Relaxed structures from a DFT study of the aqueous equilibrium [Fe(NO3)(H2O)5]²⁺ + NO3⁻ ⇌ [Fe(NO3)2(H2O)4]⁺ + H2O; ligand, in any protonation state: nitrate

They can include metastable forms and fragments. Learned potentials proposed many of the starting structures.

A dissolved species (1 Fe, 6 H, 2 N and 9 O atoms, charge +1, sextet), relaxed in B3LYP-D4 in a continuum of water:
18
pbc="F F F"
Fe -0.013 -0.081 -0.009
O 1.215 1.452 0.923
N 1.202 2.189 -0.115
O 0.532 1.691 -1.082
O 1.764 3.251 -0.182
O -0.942 -0.456 -1.88
N -1.426 -1.591 -1.538
O -1.138 -1.921 -0.345
O -2.086 -2.271 -2.278
O -1.723 0.85 0.613
O 0.241 -0.958 1.825
O 1.674 -1.009 -0.705
H -2.033 1.625 0.111
H -1.798 1.073 1.558
H 0.459 -0.408 2.599
H -0.398 -1.63 2.12
H 2.41 -1.121 -0.077
H 2.059 -0.686 -1.538

A dissolved species (1 Fe, 8 H, 2 N and 10 O atoms, charge +1, sextet), relaxed in B3LYP-D4 in a continuum of water:
21
pbc="F F F"
Fe -0.075 0.179 0.183
O -1.562 0.496 1.765
N -1.158 -0.47 2.487
O -0.175 -1.098 1.986
O -1.661 -0.76 3.545
O -1.477 -0.914 -0.72
N -1.389 -1.753 -1.714
O -2.161 -2.698 -1.719
O -0.559 -1.545 -2.601
O 1.364 1.262 1.171
O -1.016 2.011 -0.249
O 1.334 -1.379 -0.09
O 0.703 0.718 -1.72
H 2.236 0.848 1.299
H 1.519 2.181 0.893
H -1.278 2.592 0.486
H -0.555 2.563 -0.903
H 2.082 -1.248 -0.697
H 1.693 -1.807 0.705
H 0.467 -0.011 -2.337
H 1.668 0.832 -1.767

A dissolved species (1 Fe, 6 H, 2 N and 9 O atoms, charge +1, sextet), relaxed in B3LYP-D4 in a continuum of water:
18
pbc="F F F"
Fe -0.021 -0.013 0.036
O -1.49 -1.378 0.789
N -0.695 -1.915 1.633
O 0.483 -1.43 1.591
O -1.026 -2.789 2.388
O 0.159 1.487 -1.506
N -1.047 1.342 -1.898
O -1.683 0.447 -1.248
O -1.536 1.985 -2.788
O 1.872 0.68 0.485
O 0.615 -1.409 -1.329
O -0.746 1.335 1.387
H -1.695 1.549 1.36
H 1.145 -2.152 -0.99
H 2.48 0.077 0.95
H 1.059 -1.09 -2.135
H -0.262 2.172 1.501
H 2.387 1.103 -0.225

A dissolved species (1 Fe, 6 H, 2 N and 9 O atoms, charge +1, sextet), relaxed in B3LYP-D4 in a continuum of water:
18
pbc="F F F"
Fe 0.038 -0.017 0.029
O -2.046 0.45 -0.315
N -2.458 -0.438 0.501
O -1.513 -1.106 1.038
O -3.621 -0.628 0.742
O 1.203 -1.404 1.166
N 2.318 -1.001 0.69
O 2.189 -0.069 -0.17
O 3.38 -1.455 1.022
O -0.068 -1.328 -1.546
O 0.276 1.661 -1.153
O 0.143 1.237 1.64
H -0.84 -1.255 -2.136
H 0.717 -1.405 -2.116
H 1.096 1.752 -1.67
H -0.457 1.925 -1.737
H -0.154 2.156 1.522
H -0.204 0.926 2.495

A dissolved species (1 Fe, 8 H, 2 N and 10 O atoms, charge +1, sextet), relaxed in B3LYP-D4 in a continuum of water:
21
pbc="F F F"
Fe 0.016 0.02 -0.02
O -0.357 1.768 -1.189
N 0.261 2.62 -0.456
O 0.32 3.792 -0.75
O 0.788 2.123 0.572
O 1.955 0.044 -0.913
N 1.648 -0.465 -2.049
O 0.43 -0.752 -2.168
O 2.474 -0.644 -2.914
O -1.953 -0.339 -0.873
O -0.082 -2.061 0.187
O 1.364 -0.336 1.65
O -1.243 0.565 1.559
H 0.948 -0.756 2.423
H -2.493 0.467 -0.942
H -0.657 -2.562 -0.416
H -0.848 0.876 2.391
H -0.228 -2.418 1.08
H -1.954 -0.055 1.797
H -2.5 -0.976 -0.382
H 2.111 -0.911 1.412

A dissolved species (1 Fe, 8 H, 2 N and 10 O atoms, charge +1, sextet), relaxed in B3LYP-D4 in a continuum of water:
21
pbc="F F F"
Fe 0.001 0 -0.001
O -0.394 1.782 -1.133
N 0.256 2.603 -0.399
O 0.336 3.781 -0.662
O 0.795 2.072 0.609
O 1.876 0.079 -1.045
N 1.48 -0.42 -2.154
O 0.263 -0.747 -2.163
O 2.221 -0.561 -3.099
O -2.025 -0.296 -0.743
O -0.058 -2.081 0.232
O 1.469 -0.402 1.557
O -1.216 0.49 1.634
H 1.977 0.384 1.821
H -2.056 -0.498 -1.693
H -0.712 -2.563 -0.303
H -1.917 -0.139 1.88
H -0.107 -2.449 1.131
H -0.764 0.736 2.459
H -2.526 -1.008 -0.309
H 1.102 -0.763 2.382

A dissolved species (1 Fe, 8 H, 2 N and 10 O atoms, charge +1, sextet), relaxed in B3LYP-D4 in a continuum of water:
21
pbc="F F F"
Fe 0.054 0.105 0.053
O 1.202 1.424 -0.928
N 2.021 1.355 -1.938
O 2.035 0.335 -2.633
O 2.733 2.322 -2.146
O -1.013 -1.35 0.974
N -2.162 -1.291 1.578
O -2.905 -0.325 1.37
O -2.454 -2.213 2.322
O -1.625 1.121 -0.525
O 0.015 -1.102 -1.598
O 1.737 -0.782 0.841
O 0.018 1.296 1.734
H 2.555 -0.737 0.314
H 0.046 -2.065 -1.457
H -1.868 1.054 -1.465
H 0.394 0.918 2.548
H -0.825 1.717 1.982
H 1.658 -1.698 1.163
H 0.763 -0.854 -2.194
H -2.379 0.769 0.005

A dissolved species (1 Fe, 6 H, 2 N and 9 O atoms, charge +1, sextet), relaxed in B3LYP-D4 in a continuum of water:
18
pbc="F F F"
Fe -0.032 0.082 -0.006
O 0.127 -1.821 -1.038
N -0.039 -2.495 0.03
O -0.043 -3.698 0.061
O -0.2 -1.768 1.067
O -0.309 0.803 1.97
N -0.269 2.041 1.644
O -0.102 2.227 0.398
O -0.38 2.932 2.444
O 1.984 0.08 0.339
O -2.061 0.079 -0.267
O 0.227 0.779 -1.917
H 2.568 -0.174 -0.398
H 2.304 -0.388 1.13
H -2.599 -0.449 0.349
H -2.398 -0.096 -1.164
H 0.597 1.669 -2.054
H 0.624 0.198 -2.589

A dissolved species (1 Fe, 8 H, 2 N and 10 O atoms, charge +1, sextet), relaxed in B3LYP-D4 in a continuum of water:
21
pbc="F F F"
Fe 0.01 -0.017 -0.048
O 1.811 0.821 -0.296
N 3.015 0.406 -0.021
O 3.881 1.253 0.117
O 3.225 -0.807 0.072
O -2.305 2.128 -1.038
N -1.834 2.382 0.074
O -0.755 1.762 0.46
O -2.312 3.203 0.838
O -0.547 0.306 -1.984
O 0.817 -1.831 -0.561
O -1.811 -0.978 0.239
O 0.383 -0.344 1.954
H -1.864 -1.629 0.96
H -0.299 -0.074 2.595
H 1.786 -1.811 -0.374
H -0.805 -0.467 -2.518
H -1.296 0.948 -1.993
H 0.445 -2.627 -0.145
H -2.221 -1.388 -0.542
H 0.675 -1.236 2.21

A dissolved species (1 Fe, 6 H, 2 N and 9 O atoms, charge +1, sextet), relaxed in B3LYP-D4 in a continuum of water:
18
pbc="F F F"
Fe 0.068 0.055 -0.013
O 1.788 -1.188 -0.155
N 2.611 -0.273 0.199
O 3.796 -0.458 0.289
O 2.05 0.841 0.442
O -2.076 -0.087 -0.318
N -2.019 -1.313 -0.657
O -0.833 -1.786 -0.645
O -2.984 -1.964 -0.959
O -0.446 1.979 0.471
O -0.135 -0.559 1.93
O 0.328 0.572 -1.974
H 0.144 2.495 1.048
H -1.359 2.182 0.739
H -0.217 -1.515 2.092
H -0.813 -0.119 2.474
H 0.337 -0.143 -2.634
H -0.24 1.28 -2.329

A dissolved species with 12 outer waters (1 Fe, 30 H, 2 N and 21 O atoms, charge +1, sextet), relaxed in B3LYP-D4 in a continuum of water:
54
pbc="F F F"
Fe 1.196 0.558 -1.105
O 2.485 2.119 -0.248
N 2.412 2.853 -1.283
O 1.696 2.362 -2.213
O 2.969 3.921 -1.375
O 0.315 0.131 -3.087
N -0.283 -0.91 -2.684
O -0.063 -1.193 -1.459
O -0.999 -1.582 -3.389
O -0.503 1.446 -0.596
O 1.495 -0.205 0.789
O 2.832 -0.39 -1.794
H -0.488 2.412 -0.27
H -1.08 0.939 0.056
H 1.488 0.512 1.485
H 0.856 -0.899 1.13
H 3.478 -0.595 -1.059
H 2.663 -1.264 -2.282
O -0.331 -1.807 1.841
H -1.016 -1.09 1.752
H -0.218 -1.967 2.79
O -1.006 -3.525 -0.172
H -0.873 -2.804 -0.816
H -0.774 -3.073 0.674
O -0.533 3.821 0.408
H -1.22 4.392 -0.012
H -0.894 3.558 1.283
O -1.938 0.244 1.25
H -1.944 0.984 1.897
H -2.874 -0.005 1.03
O -2.384 5.411 -0.871
H -3.216 4.943 -1.045
H -2.648 6.19 -0.356
O -1.267 2.461 2.75
H -0.321 2.213 2.87
H -1.567 2.796 3.608
O 4.234 -0.841 0.423
H 3.364 -0.781 0.867
H 4.533 -1.753 0.564
O 1.416 1.76 2.607
H 1.855 2.506 2.164
H 1.938 1.6 3.41
O 1.516 -4.433 -1.057
H 2.12 -4.4 -0.299
H 0.635 -4.191 -0.687
O 2.267 -2.636 -2.975
H 2.01 -3.3 -2.284
H 2.993 -3.044 -3.471
O -4.35 -0.677 0.469
H -5.064 -0.642 1.123
H -4.175 -1.642 0.327
O -3.77 -3.331 0.082
H -2.797 -3.455 -0.039
H -4.172 -3.7 -0.719

A dissolved species with 12 outer waters (1 Fe, 32 H, 2 N and 22 O atoms, charge +1, sextet), relaxed in B3LYP-D4 in a continuum of water:
57
pbc="F F F"
Fe 0.395 0.322 -0.408
O 1.992 1.401 -1.125
N 3.214 1.443 -0.703
O 4.001 2.149 -1.328
O 3.533 0.788 0.289
O -0.081 3.604 -1.871
N -0.066 3.287 -0.691
O -0.589 2.147 -0.34
O 0.395 4.008 0.199
O -0.119 0.106 -2.353
O 1.473 -1.453 -0.55
O -1.294 -0.633 0.031
O 0.832 0.493 1.526
H -1.637 -0.805 0.974
H 0.54 1.321 2.008
H 1.84 -1.915 0.273
H -1.04 -0.214 -2.538
H 0.524 -0.203 -3.068
H 0.959 -2.126 -1.027
H -1.98 -0.769 -0.675
H 0.784 -0.277 2.166
O 0.697 -1.579 3.155
H 1.035 -1.416 4.05
H 1.389 -2.111 2.691
O 3.625 -1.185 -2.393
H 4.082 -2.032 -2.51
H 2.987 -1.338 -1.666
O -2.464 1.555 3.131
H -2.789 1.816 4.006
H -1.625 2.055 2.994
O 2.529 -2.687 1.498
H 2.598 -3.643 1.349
H 3.46 -2.333 1.478
O -0.01 2.721 2.661
H 0.113 3.318 1.891
H 0.506 3.104 3.388
O 1.638 -0.584 -4.159
H 1.395 -1.368 -4.674
H 2.422 -0.856 -3.617
O -3.351 1.923 -1.287
H -2.41 2.054 -1.067
H -3.769 1.739 -0.41
O 4.953 -1.559 1.197
H 4.688 -0.701 0.815
H 5.45 -1.332 1.999
O -4.543 -2.158 -3.452
H -4.643 -3.027 -3.03
H -4.306 -2.36 -4.371
O -4.434 1.368 1.184
H -3.729 1.464 1.867
H -4.682 0.431 1.218
O -2.004 -1.073 2.466
H -2.162 -0.165 2.82
H -1.135 -1.346 2.826
O -2.702 -0.558 -2.193
H -3.366 -1.13 -2.647
H -3.121 0.318 -1.999
